Relaxed structures: I4/mmm Ca2ZnN2(001) on P4mm BaTiO3(100)

5 cells of Ca2ZnN2(001) on 4 of BaTiO3(100), with [120] along [010]; the film is strained by +1.4% and −0.2% in the plane and −0.2% along its normal. The learned potential PET-MAD placed the film on the substrate, for up to three pairs of terminations. DFT then relaxed up to 6 Å on each side of the interface, with the rest of the substrate held and the rest of the film rigid, and the same atoms of each slab alone.

The interface (20 Ba, 40 Ca, 40 N, 60 O, 20 Ti and 20 Zn atoms), relaxed in r2SCAN+rVV10:
200
Lattice="7.9523 0 0 0 8.0758 0 0 0 56" pbc="T T F"
O 1.981 1.968 6.51
O 5.957 1.968 6.51
O 1.981 6.006 6.51
O 5.957 6.006 6.51
Ba 0.01 0.02 6.555
Ba 3.986 0.02 6.555
Ba 0.01 4.058 6.555
Ba 3.986 4.058 6.555
O 3.968 1.98 8.42
O 7.944 1.98 8.42
Ti 2.004 2.074 8.402
Ti 5.98 2.074 8.402
O 1.986 3.969 8.412
O 5.962 3.969 8.412
O 3.968 6.018 8.42
O 7.944 6.018 8.42
Ti 2.004 6.112 8.402
Ti 5.98 6.112 8.402
O 1.986 8.007 8.412
O 5.962 8.007 8.412
O 1.986 1.972 10.45
O 5.962 1.972 10.45
O 1.986 6.01 10.45
O 5.962 6.01 10.45
Ba 0.004 0.014 10.46
Ba 3.98 0.014 10.46
Ba 0.004 4.052 10.46
Ba 3.98 4.052 10.46
O 0 1.974 12.42
O 3.976 1.974 12.42
Ti 1.988 2.087 12.42
Ti 5.964 2.087 12.42
O 1.988 3.953 12.42
O 5.964 3.953 12.42
O 0 6.012 12.42
O 3.976 6.012 12.42
Ti 1.988 6.125 12.42
Ti 5.964 6.125 12.42
O 1.988 7.991 12.42
O 5.964 7.991 12.42
Ba 0 0.013 14.408
Ba 3.976 0.013 14.408
O 1.988 1.974 14.408
O 5.964 1.974 14.408
Ba 0 4.051 14.408
Ba 3.976 4.051 14.408
O 1.988 6.012 14.408
O 5.964 6.012 14.408
O 0 1.974 16.396
O 3.976 1.974 16.396
Ti 1.988 2.087 16.396
Ti 5.964 2.087 16.396
O 1.988 3.953 16.396
O 5.964 3.953 16.396
O 0 6.012 16.396
O 3.976 6.012 16.396
Ti 1.988 6.125 16.396
Ti 5.964 6.125 16.396
O 1.988 7.991 16.396
O 5.964 7.991 16.396
Ba 0 0.013 18.384
Ba 3.976 0.013 18.384
O 1.988 1.974 18.384
O 5.964 1.974 18.384
Ba 0 4.051 18.384
Ba 3.976 4.051 18.384
O 1.988 6.012 18.384
O 5.964 6.012 18.384
Ti 1.956 2.093 20.313
Ti 2.034 6.164 20.317
O 0.073 1.957 20.391
O 3.986 1.958 20.398
Ti 5.894 2.047 20.432
O 1.997 3.941 20.389
O 5.953 3.939 20.371
O 3.916 6.012 20.387
O 7.94 6.02 20.389
Ti 5.997 6.129 20.43
O 1.993 7.998 20.403
O 5.957 7.991 20.381
O 6.024 1.938 22.315
Ba 7.857 4.025 22.305
O 5.91 5.991 22.321
Ba 7.874 0.007 22.419
O 2.061 2.037 22.404
Ba 4.059 4.048 22.362
O 1.934 6.038 22.372
Ba 4.098 8.072 22.616
Ti 2.108 2.297 24.181
Ti 1.752 6.115 24.154
O 6.05 3.828 24.416
O 1.914 4.114 24.39
O 7.862 5.886 24.392
O 1.959 7.922 24.433
O 0.244 1.975 24.514
O 3.931 5.906 24.507
O 3.877 2.043 24.574
O 6.085 0.046 24.652
Ti 5.791 5.61 24.741
Ti 6.371 1.877 24.805
Ca 0.158 4.2 26.179
Ca 1.53 0.571 26.549
N 5.71 5.401 26.636
N 6.567 2.012 26.688
Ca 4.179 2.463 26.722
Ca 3.323 5.972 26.732
Ca 6.233 7.71 26.839
N 1.943 2.91 27.094
N 0.959 6.434 27.053
N 3.909 0.107 27.169
Zn 6.94 2.07 28.538
Zn 5.669 5.148 28.507
Zn 2.084 3.332 28.825
Zn 0.769 6.559 28.823
Zn 3.821 0.212 28.93
N 5.451 5.118 30.317
N 7.012 1.904 30.36
N 2.242 3.535 30.63
N 0.634 6.731 30.632
N 3.828 0.29 30.718
Ca 4.597 2.693 30.744
Ca 6.237 7.558 30.747
Ca 1.44 1.052 30.763
Ca 7.831 4.317 30.764
Ca 3.04 5.905 30.769
Ca 3.834 0.273 32.946
Ca 7.015 1.889 32.946
Ca 2.244 3.504 32.946
Ca 5.425 5.119 32.946
Ca 0.653 6.734 32.946
N 1.447 1.081 33.156
N 4.628 2.696 33.156
N 7.809 4.311 33.156
N 3.038 5.926 33.156
N 6.219 7.541 33.156
Zn 1.448 1.081 34.981
Zn 4.629 2.696 34.981
Zn 7.81 4.311 34.981
Zn 3.039 5.927 34.981
Zn 6.22 7.542 34.981
N 1.448 1.081 36.807
N 4.629 2.696 36.807
N 7.81 4.311 36.807
N 3.039 5.926 36.807
N 6.22 7.541 36.807
Ca 3.834 0.273 37.015
Ca 7.015 1.889 37.015
Ca 2.244 3.504 37.015
Ca 5.425 5.119 37.015
Ca 0.653 6.734 37.015
Ca 1.449 1.081 39.197
Ca 4.63 2.696 39.197
Ca 7.811 4.311 39.197
Ca 3.039 5.926 39.197
Ca 6.22 7.542 39.197
N 3.833 0.273 39.407
N 7.014 1.888 39.407
N 2.243 3.503 39.407
N 5.424 5.119 39.407
N 0.652 6.734 39.407
Zn 3.834 0.274 41.232
Zn 7.015 1.889 41.232
Zn 2.243 3.504 41.232
Zn 5.424 5.119 41.232
Zn 0.653 6.734 41.232
N 3.834 0.273 43.058
N 7.015 1.888 43.058
N 2.243 3.503 43.058
N 5.424 5.119 43.058
N 0.653 6.734 43.058
Ca 1.449 1.081 43.266
Ca 4.63 2.696 43.266
Ca 7.811 4.311 43.266
Ca 3.039 5.926 43.266
Ca 6.22 7.542 43.266
Ca 3.835 0.273 45.427
Ca 7.016 1.888 45.427
Ca 2.245 3.503 45.427
Ca 5.426 5.118 45.427
Ca 0.654 6.733 45.427
N 1.449 1.079 45.629
N 4.63 2.694 45.629
N 7.811 4.309 45.629
N 3.039 5.924 45.629
N 6.22 7.539 45.629
Zn 1.451 1.082 47.448
Zn 4.632 2.697 47.448
Zn 7.813 4.312 47.448
Zn 3.042 5.928 47.448
Zn 6.223 7.543 47.448
N 1.45 1.082 49.275
N 4.631 2.697 49.275
N 7.812 4.312 49.275
N 3.041 5.928 49.275
N 6.222 7.543 49.275
Ca 3.84 0.273 49.509
Ca 7.021 1.889 49.509
Ca 2.25 3.504 49.509
Ca 5.431 5.119 49.509
Ca 0.659 6.734 49.509

The strained slab of I4/mmm Ca2ZnN2(001) alone (40 Ca, 40 N and 20 Zn atoms), relaxed in r2SCAN+rVV10:
100
Lattice="7.9523 0 0 0 8.0758 0 0 0 35.84" pbc="T T F"
Ca 1.44 1.099 6.533
Ca 4.62 2.714 6.533
Ca 7.801 4.329 6.533
Ca 3.03 5.944 6.533
Ca 6.211 7.559 6.533
N 3.824 0.292 6.737
N 7.005 1.907 6.737
N 2.234 3.523 6.737
N 5.414 5.138 6.737
N 0.643 6.753 6.737
Zn 3.824 0.291 8.562
Zn 7.005 1.906 8.562
Zn 2.234 3.521 8.562
Zn 5.415 5.136 8.562
Zn 0.643 6.752 8.562
N 3.824 0.29 10.383
N 7.005 1.905 10.383
N 2.234 3.52 10.383
N 5.415 5.135 10.383
N 0.643 6.75 10.383
Ca 1.439 1.098 10.595
Ca 4.62 2.713 10.595
Ca 7.801 4.328 10.595
Ca 3.029 5.944 10.595
Ca 6.21 7.559 10.595
Ca 3.824 0.29 12.76
Ca 7.005 1.906 12.76
Ca 2.234 3.521 12.76
Ca 5.415 5.136 12.76
Ca 0.643 6.751 12.76
N 1.437 1.098 12.97
N 4.618 2.713 12.97
N 7.799 4.328 12.97
N 3.028 5.943 12.97
N 6.209 7.558 12.97
Zn 1.438 1.098 14.796
Zn 4.619 2.713 14.796
Zn 7.8 4.329 14.796
Zn 3.029 5.944 14.796
Zn 6.21 7.559 14.796
N 1.438 1.098 16.621
N 4.619 2.713 16.621
N 7.8 4.328 16.621
N 3.029 5.943 16.621
N 6.21 7.559 16.621
Ca 3.824 0.29 16.83
Ca 7.005 1.906 16.83
Ca 2.234 3.521 16.83
Ca 5.415 5.136 16.83
Ca 0.643 6.751 16.83
Ca 1.439 1.098 19.011
Ca 4.62 2.713 19.011
Ca 7.801 4.328 19.011
Ca 3.029 5.944 19.011
Ca 6.21 7.559 19.011
N 3.823 0.29 19.221
N 7.004 1.905 19.221
N 2.233 3.521 19.221
N 5.414 5.136 19.221
N 0.642 6.751 19.221
Zn 3.824 0.291 21.047
Zn 7.005 1.906 21.047
Zn 2.233 3.521 21.047
Zn 5.414 5.136 21.047
Zn 0.643 6.751 21.047
N 3.824 0.29 22.873
N 7.005 1.905 22.873
N 2.233 3.521 22.873
N 5.414 5.136 22.873
N 0.643 6.751 22.873
Ca 1.439 1.098 23.081
Ca 4.62 2.713 23.081
Ca 7.801 4.328 23.081
Ca 3.029 5.944 23.081
Ca 6.21 7.559 23.081
Ca 3.825 0.29 25.241
Ca 7.006 1.905 25.241
Ca 2.235 3.52 25.241
Ca 5.416 5.135 25.241
Ca 0.644 6.75 25.241
N 1.439 1.096 25.443
N 4.62 2.711 25.443
N 7.801 4.326 25.443
N 3.029 5.941 25.443
N 6.21 7.556 25.443
Zn 1.441 1.099 27.262
Zn 4.622 2.714 27.262
Zn 7.803 4.33 27.262
Zn 3.032 5.945 27.262
Zn 6.213 7.56 27.262
N 1.44 1.099 29.089
N 4.621 2.714 29.089
N 7.802 4.329 29.089
N 3.031 5.945 29.089
N 6.212 7.56 29.089
Ca 3.83 0.29 29.323
Ca 7.011 1.906 29.323
Ca 2.24 3.521 29.323
Ca 5.421 5.136 29.323
Ca 0.649 6.751 29.323

The interface (20 Ba, 40 Ca, 40 N, 60 O, 20 Ti and 20 Zn atoms), relaxed in r2SCAN+rVV10:
200
Lattice="7.9523 0 0 0 8.0758 0 0 0 57.6" pbc="T T F"
O 0.096 1.929 7.224
O 4.073 1.929 7.224
O 2.035 3.887 7.246
O 6.011 3.887 7.246
O 0.096 5.967 7.224
O 4.073 5.967 7.224
O 2.035 7.925 7.246
O 6.011 7.925 7.246
Ti 1.912 2.096 7.356
Ti 5.888 2.096 7.356
Ti 1.912 6.134 7.356
Ti 5.888 6.134 7.356
Ba 3.957 0.009 9.157
Ba 7.934 0.009 9.157
O 2.011 1.966 9.236
O 5.987 1.966 9.236
Ba 3.957 4.047 9.157
Ba 7.934 4.047 9.157
O 2.011 6.004 9.236
O 5.987 6.004 9.236
O 0.048 1.962 11.224
O 4.024 1.962 11.224
Ti 1.919 2.101 11.241
Ti 5.895 2.101 11.241
O 2.007 3.935 11.226
O 5.984 3.935 11.226
O 0.048 6 11.224
O 4.024 6 11.224
Ti 1.919 6.139 11.241
Ti 5.895 6.139 11.241
O 2.007 7.973 11.226
O 5.984 7.973 11.226
Ba 0 0.013 13.209
Ba 3.976 0.013 13.209
O 1.988 1.974 13.209
O 5.964 1.974 13.209
Ba 0 4.051 13.209
Ba 3.976 4.051 13.209
O 1.988 6.012 13.209
O 5.964 6.012 13.209
O 0 1.974 15.198
O 3.976 1.974 15.198
Ti 1.988 2.087 15.198
Ti 5.964 2.087 15.198
O 1.988 3.953 15.198
O 5.964 3.953 15.198
O 0 6.012 15.198
O 3.976 6.012 15.198
Ti 1.988 6.125 15.198
Ti 5.964 6.125 15.198
O 1.988 7.991 15.198
O 5.964 7.991 15.198
Ba 0 0.013 17.186
Ba 3.976 0.013 17.186
O 1.988 1.974 17.186
O 5.964 1.974 17.186
Ba 0 4.051 17.186
Ba 3.976 4.051 17.186
O 1.988 6.012 17.186
O 5.964 6.012 17.186
O 0 1.974 19.174
O 3.976 1.974 19.174
Ti 1.988 2.087 19.174
Ti 5.964 2.087 19.174
O 1.988 3.953 19.174
O 5.964 3.953 19.174
O 0 6.012 19.174
O 3.976 6.012 19.174
Ti 1.988 6.125 19.174
Ti 5.964 6.125 19.174
O 1.988 7.991 19.174
O 5.964 7.991 19.174
Ba 0.002 0.01 21.143
Ba 3.978 0.009 21.141
O 2.013 1.973 21.148
Ba 3.974 4.05 21.142
Ba 7.95 4.05 21.131
O 5.972 1.956 21.153
O 1.982 6.029 21.155
O 5.94 6.011 21.154
O 0.045 1.969 23.13
O 5.942 3.943 23.133
O 2.011 3.981 23.128
O 7.914 6.042 23.126
O 4.011 1.959 23.194
Ti 1.963 2.078 23.17
Ti 5.931 2.065 23.175
O 3.939 6.036 23.195
Ti 2.018 6.124 23.176
Ti 5.99 6.113 23.178
O 2.004 8.023 23.193
O 5.947 7.99 23.197
Ba 7.947 4.032 24.942
Ba 0.021 0.005 25.088
Ba 3.985 0.023 25.098
O 6.084 1.962 25.098
O 2.01 2.086 25.104
Ba 3.955 4.055 25.081
O 5.946 5.905 25.096
O 1.867 6.025 25.098
Ca 6.618 1.83 27.429
Ca 2.139 2.63 27.426
Ca 5.813 5.383 27.426
Ca 1.325 6.183 27.427
N 7.948 4.007 27.734
N 1.627 0.437 27.846
N 4.433 2.313 27.87
N 3.509 5.676 27.865
N 6.318 7.573 27.851
Ca 3.971 8.036 28.289
Zn 1.421 0.615 29.649
Zn 7.951 4.004 29.573
Zn 4.621 2.534 29.664
Zn 3.326 5.462 29.661
Zn 6.527 7.392 29.652
N 0 4.001 31.403
N 1.571 0.763 31.461
N 4.766 2.409 31.476
N 3.186 5.594 31.474
N 6.381 7.24 31.464
Ca 7.14 1.603 31.663
Ca 2.364 3.177 31.662
Ca 5.587 4.825 31.662
Ca 0.812 6.401 31.662
Ca 3.976 8.039 31.717
Ca 1.591 0.771 33.84
Ca 4.771 2.386 33.84
Ca 0 4.001 33.84
Ca 3.181 5.616 33.84
Ca 6.362 7.231 33.84
N 7.156 1.578 34.05
N 2.385 3.193 34.05
N 5.566 4.809 34.05
N 0.794 6.424 34.05
N 3.975 8.039 34.05
Zn 7.157 1.579 35.875
Zn 2.385 3.194 35.875
Zn 5.566 4.809 35.875
Zn 0.795 6.424 35.875
Zn 3.976 8.039 35.875
N 7.157 1.578 37.701
N 2.385 3.193 37.701
N 5.566 4.809 37.701
N 0.795 6.424 37.701
N 3.976 8.039 37.701
Ca 1.591 0.771 37.91
Ca 4.771 2.386 37.91
Ca 0 4.001 37.91
Ca 3.181 5.616 37.91
Ca 6.362 7.231 37.91
Ca 7.157 1.579 40.091
Ca 2.386 3.194 40.091
Ca 5.567 4.809 40.091
Ca 0.795 6.424 40.091
Ca 3.976 8.039 40.091
N 1.589 0.771 40.301
N 4.77 2.386 40.301
N 7.951 4.001 40.301
N 3.18 5.616 40.301
N 6.361 7.231 40.301
Zn 1.59 0.771 42.127
Zn 4.771 2.386 42.127
Zn 0 4.001 42.127
Zn 3.181 5.617 42.127
Zn 6.362 7.232 42.127
N 1.59 0.771 43.952
N 4.771 2.386 43.952
N 0 4.001 43.952
N 3.181 5.616 43.952
N 6.361 7.231 43.952
Ca 7.157 1.578 44.161
Ca 2.386 3.194 44.161
Ca 5.567 4.809 44.161
Ca 0.795 6.424 44.161
Ca 3.976 8.039 44.161
Ca 1.592 0.77 46.321
Ca 4.772 2.385 46.321
Ca 0.001 4 46.321
Ca 3.182 5.615 46.321
Ca 6.363 7.231 46.321
N 7.157 1.576 46.523
N 2.386 3.191 46.523
N 5.567 4.806 46.523
N 0.795 6.421 46.523
N 3.976 8.037 46.523
Zn 7.16 1.579 48.342
Zn 2.389 3.195 48.342
Zn 5.569 4.81 48.342
Zn 0.798 6.425 48.342
Zn 3.979 8.04 48.342
N 7.159 1.579 50.169
N 2.387 3.195 50.169
N 5.568 4.81 50.169
N 0.797 6.425 50.169
N 3.978 8.04 50.169
Ca 1.597 0.771 50.403
Ca 4.777 2.386 50.403
Ca 0.006 4.001 50.403
Ca 3.187 5.616 50.403
Ca 6.368 7.231 50.403
